Relaxed structures: Pm-3m TlBr(110) on Pm-3m BaSnO3(110)

3 cells of TlBr(110) on 3 of BaSnO3(110), with [1-11] along [1-11]; the film is strained by +4.3% and +4.3% in the plane and −3.5% along its normal. The learned potential PET-MAD placed the film on the substrate, for up to three pairs of terminations. DFT then relaxed up to 6 Å on each side of the interface, with the rest of the substrate held and the rest of the film rigid, and the same atoms of each slab alone.

The interface (21 Ba, 21 Br, 63 O, 21 Sn and 21 Tl atoms), relaxed in r2SCAN+rVV10:
147
Lattice="4.1233 5.8312 0 -8.2465 5.8312 0 0 0 51.2" pbc="T T F"
O -6.184 4.471 6.542
O -2.061 4.47 6.542
O 2.063 4.471 6.542
Ba -4.122 5.684 7.551
Ba 0.001 5.684 7.551
Ba -4.122 11.515 7.551
O 0.001 2.621 7.694
O -4.122 8.452 7.694
O 0.001 8.452 7.694
Sn -2.06 2.974 7.791
Sn 2.063 2.974 7.791
Sn -2.06 8.805 7.791
O -6.185 7.136 8.99
O -2.061 7.136 8.99
O 2.062 7.136 8.99
O -2.065 4.23 9.363
O 2.058 4.23 9.363
O -2.065 10.061 9.363
O -0.001 0.017 10.621
Sn -6.185 5.826 10.626
O -4.124 5.848 10.621
Sn -2.062 5.826 10.626
O -0.001 5.848 10.621
Sn 2.061 5.826 10.626
Ba -0.002 2.889 10.672
Ba -4.126 8.72 10.672
Ba -0.003 8.72 10.672
O -2.062 1.458 12.094
O -6.185 4.373 12.094
O -2.062 4.373 12.094
O 2.062 4.373 12.094
O -6.185 7.289 12.094
O -2.062 7.289 12.094
Ba 0 0 13.552
O -4.123 2.916 13.552
Sn -2.062 2.916 13.552
O 0 2.916 13.552
Sn 2.062 2.916 13.552
Ba -4.123 5.831 13.552
Ba 0 5.831 13.552
O -4.123 8.747 13.552
Sn -2.062 8.747 13.552
O -2.062 1.458 15.01
O -6.185 4.373 15.01
O -2.062 4.373 15.01
O 2.062 4.373 15.01
O -6.185 7.289 15.01
O -2.062 7.289 15.01
O 0 0 16.468
Ba -4.123 2.916 16.468
Ba 0 2.916 16.468
Sn -6.185 5.831 16.468
O -4.123 5.831 16.468
Sn -2.062 5.831 16.468
O 0 5.831 16.468
Sn 2.062 5.831 16.468
Ba -4.123 8.747 16.468
O -2.062 1.458 17.926
O -6.185 4.373 17.926
O -2.062 4.373 17.926
O 2.062 4.373 17.926
O -6.185 7.289 17.926
O -2.062 7.289 17.926
Ba 0 0 19.383
O -4.123 2.916 19.383
Sn -2.062 2.916 19.383
O 0 2.916 19.383
Sn 2.062 2.916 19.383
Ba -4.123 5.831 19.383
Ba 0 5.831 19.383
O -4.123 8.747 19.383
Sn -2.062 8.747 19.383
O -2.062 1.458 20.841
O -6.185 4.373 20.841
O -2.062 4.373 20.841
O 2.062 4.373 20.841
O -6.185 7.289 20.841
O -2.062 7.289 20.841
O 0 0.026 22.303
Ba -0.005 2.911 22.29
Sn -6.184 5.827 22.299
Sn -2.065 5.83 22.303
Sn 2.062 5.832 22.302
O -4.124 5.854 22.303
O -0.001 5.856 22.313
Ba -4.123 8.738 22.292
Ba 0.004 8.743 22.294
O -2.065 4.298 23.634
O -2.075 10.123 23.631
O 2.078 4.307 23.655
O -6.176 7.188 23.874
O -2.076 7.194 23.893
O 2.063 7.201 23.872
O 0.005 2.794 25.123
O 0.001 8.621 25.142
Sn 2.053 2.938 25.178
Sn -2.058 2.955 25.192
Ba -0.012 5.804 25.236
O -4.132 8.618 25.203
Sn -2.058 8.789 25.189
Ba -4.122 11.622 25.226
Ba -4.117 5.783 25.269
O -6.194 4.433 26.465
O -2.035 4.449 26.458
O 2.035 4.393 26.507
Br -6.239 7.197 27.605
Br 2.095 7.215 27.574
Br -2.026 7.21 27.71
Tl 0.123 3.9 28.145
Tl -4.219 9.658 28.094
Tl -4.09 3.939 28.218
Tl -0.217 1.258 30.84
Br 2.156 4.308 30.986
Tl -1.491 5.359 30.968
Br -4.698 6.187 30.979
Br 0.701 8.068 31.029
Tl -2.644 9.115 31.094
Br -0.669 3.261 33.589
Tl -4.105 4.233 33.589
Tl 1.392 6.176 33.589
Br -2.044 7.148 33.589
Tl -5.48 8.12 33.589
Br -3.418 11.036 33.589
Tl 0.018 1.317 36.285
Br 2.08 4.233 36.285
Tl -1.356 5.204 36.285
Br -4.792 6.176 36.285
Br 0.705 8.12 36.285
Tl -2.731 9.092 36.285
Br -0.669 3.261 38.982
Tl -4.105 4.233 38.982
Tl 1.392 6.176 38.982
Br -2.044 7.148 38.982
Tl -5.48 8.12 38.982
Br -3.418 11.036 38.982
Tl 0.025 1.319 41.868
Br 2.074 4.235 41.888
Tl -1.349 5.206 41.868
Br -4.798 6.178 41.888
Br 0.7 8.122 41.888
Tl -2.724 9.094 41.868
Br -0.71 3.268 44.529
Tl -4.068 4.226 44.485
Tl 1.43 6.17 44.485
Br -2.085 7.155 44.529
Tl -5.442 8.114 44.485
Br -3.459 11.043 44.529

The strained slab of Pm-3m TlBr(110) alone (21 Br and 21 Tl atoms), relaxed in r2SCAN+rVV10:
42
Lattice="4.1233 5.8312 0 -8.2465 5.8312 0 0 0 30.24" pbc="T T F"
Br -0.848 3.177 7.079
Tl -3.914 4.295 7.127
Tl 1.59 6.24 7.123
Br -2.224 7.065 7.081
Tl -5.285 8.182 7.123
Br -3.595 10.953 7.081
Tl 0.086 1.322 9.704
Br 2.014 4.195 9.706
Tl -1.285 5.208 9.702
Br -4.859 6.14 9.708
Br 0.64 8.082 9.707
Tl -2.663 9.095 9.705
Br -0.678 3.24 12.448
Tl -4.114 4.212 12.448
Tl 1.383 6.155 12.448
Br -2.053 7.127 12.448
Tl -5.489 8.099 12.448
Br -3.427 11.015 12.448
Tl 0.009 1.296 15.144
Br 2.071 4.212 15.144
Tl -1.365 5.183 15.144
Br -4.801 6.155 15.144
Br 0.696 8.099 15.144
Tl -2.74 9.071 15.144
Br -0.678 3.24 17.84
Tl -4.114 4.212 17.84
Tl 1.383 6.155 17.84
Br -2.053 7.127 17.84
Tl -5.489 8.099 17.84
Br -3.427 11.015 17.84
Tl 0.016 1.298 20.727
Br 2.065 4.214 20.746
Tl -1.358 5.185 20.727
Br -4.807 6.157 20.746
Br 0.691 8.101 20.746
Tl -2.733 9.073 20.727
Tl -4.077 4.205 23.344
Tl 1.421 6.149 23.344
Tl -5.451 8.093 23.344
Br -0.719 3.247 23.387
Br -2.094 7.134 23.387
Br -3.468 11.022 23.387
